Relaxed structures from a DFT study of one Fe atom on free-standing monolayer 1H-WS2 with two neighbouring empty S columns

They can include metastable forms and reference structures, such as a clean host or a free molecule. Learned potentials proposed many of the starting structures, and made any amorphous part.

A slab (FeS50W27, net moment 2 μB), relaxed in r2SCAN+rVV10:
78
Lattice="14.2655 8.2362 0 -14.2655 8.2362 0 0 0 17" pbc="T T F"
S 12.026 6.989 6.824
S -2.347 4.029 6.891
S 0.746 3.968 6.926
S -5.547 4.125 6.895
S 3.922 4.061 6.918
S -0.798 6.829 6.907
S 2.357 6.815 6.905
S 5.545 6.843 6.903
S -10.432 6.871 6.922
S -7.169 6.877 6.909
S -3.96 6.86 6.902
S 8.752 6.881 6.892
S -12.085 9.48 6.939
S -8.778 9.6 6.92
S -5.546 9.624 6.911
S -2.358 9.638 6.906
S 0.783 9.612 6.899
S 3.959 9.597 6.893
S 7.147 9.607 6.891
S 10.381 9.627 6.875
S -7.13 12.351 6.908
S -3.904 12.409 6.912
S 2.377 12.403 6.873
S 5.538 12.361 6.902
S -0.725 12.461 6.891
W 13.417 8.093 8.348
W -2.271 2.184 8.435
W 10.372 7.812 8.433
W 2.372 10.532 8.446
W 8.742 10.529 8.448
W -2.289 13.381 8.447
W 0.854 13.381 8.44
W 0.628 2.137 8.488
W -7.14 5.037 8.46
W -3.951 5.009 8.454
W -0.8 4.965 8.463
W 2.343 4.972 8.473
W 5.532 5.008 8.464
W 8.745 5.057 8.457
W -12.057 7.657 8.514
W -8.777 7.775 8.474
W -5.555 7.781 8.464
W -2.373 7.782 8.461
W 0.784 7.762 8.459
W 3.95 7.758 8.457
W 7.15 7.777 8.454
W -10.386 10.47 8.481
W -7.152 10.521 8.468
W 5.55 10.518 8.454
W -3.94 10.559 8.463
W -0.771 10.576 8.458
W 3.94 13.281 8.467
S -2.354 4.016 10.009
S 0.735 3.996 10.031
S -5.541 4.117 10.013
S 3.932 4.074 10.026
S 7.144 4.123 10.018
S -0.799 6.831 10.014
S 2.36 6.828 10.02
S -10.4 6.862 10.045
S -7.158 6.869 10.023
S -3.958 6.852 10.017
S 5.55 6.852 10.013
S 8.769 6.891 10.007
S 12.088 7.05 10.023
S -8.762 9.601 10.027
S -5.541 9.624 10.019
S -2.356 9.639 10.017
S 0.791 9.615 10.009
S 3.954 9.602 10.011
S 7.153 9.609 10.012
S 10.39 9.623 10.002
S 5.543 12.35 10.02
S -3.897 12.422 10.003
S 2.349 12.386 10.01
S -0.723 12.483 10.026
S 2.211 1.275 10.059
Fe 0.317 15.116 10.176

A slab (FeS50W27, net moment 2 μB), relaxed in r2SCAN+rVV10:
78
Lattice="14.2655 8.2362 0 -14.2655 8.2362 0 0 0 17" pbc="T T F"
S -2.2 15.158 6.825
S 2.167 1.268 6.936
S 0.734 4.003 6.92
S -5.55 4.11 6.896
S -2.337 4.095 6.87
S 3.925 4.072 6.918
S 7.131 4.124 6.907
S 2.37 6.827 6.907
S -10.456 6.899 6.924
S -7.186 6.872 6.902
S -3.975 6.867 6.891
S -0.792 6.854 6.9
S 5.561 6.859 6.91
S 8.794 6.888 6.91
S -8.788 9.604 6.916
S -5.567 9.619 6.901
S -2.372 9.624 6.889
S 0.798 9.608 6.893
S 3.96 9.614 6.9
S 7.167 9.613 6.904
S 10.427 9.615 6.888
S -3.931 12.377 6.891
S -0.738 12.416 6.874
S 2.315 12.427 6.889
S 5.514 12.368 6.905
W -0.55 15.812 8.349
W -2.252 2.288 8.436
W -3.959 5.026 8.444
W 10.443 7.8 8.445
W -0.777 10.545 8.446
W -2.315 13.314 8.432
W 0.755 13.416 8.434
W 0.602 2.201 8.511
W 3.874 2.244 8.479
W -7.152 5.036 8.457
W -0.794 5.009 8.464
W 2.344 4.985 8.472
W 5.534 5.02 8.466
W -12.101 7.712 8.485
W -8.788 7.781 8.47
W -5.572 7.779 8.455
W -2.383 7.785 8.452
W 0.791 7.772 8.458
W 3.96 7.772 8.462
W 7.174 7.782 8.462
W -7.163 10.524 8.462
W -3.956 10.541 8.452
W 2.362 10.548 8.452
W 5.552 10.527 8.459
W 8.773 10.518 8.456
W -5.514 13.283 8.456
W 3.899 13.299 8.461
S 0.741 4.034 10.043
S -5.544 4.116 10.007
S -2.365 4.079 10.007
S 3.933 4.085 10.025
S 7.142 4.126 10.016
S 2.369 6.84 10.021
S -10.438 6.876 10.028
S -7.173 6.867 10.018
S -3.973 6.861 10.008
S -0.8 6.863 10.018
S 5.564 6.863 10.017
S 8.808 6.888 10.002
S -8.772 9.605 10.024
S -5.557 9.617 10.011
S -2.368 9.628 10.01
S 0.794 9.617 10.011
S 3.954 9.621 10.015
S 7.169 9.614 10.015
S 10.449 9.606 10.023
S -3.915 12.386 10.005
S -0.737 12.425 10
S 2.301 12.427 10.007
S 5.516 12.367 10.012
S -2.116 15.18 10.024
S 2.21 1.278 10.056
Fe -1.026 0.959 10.175
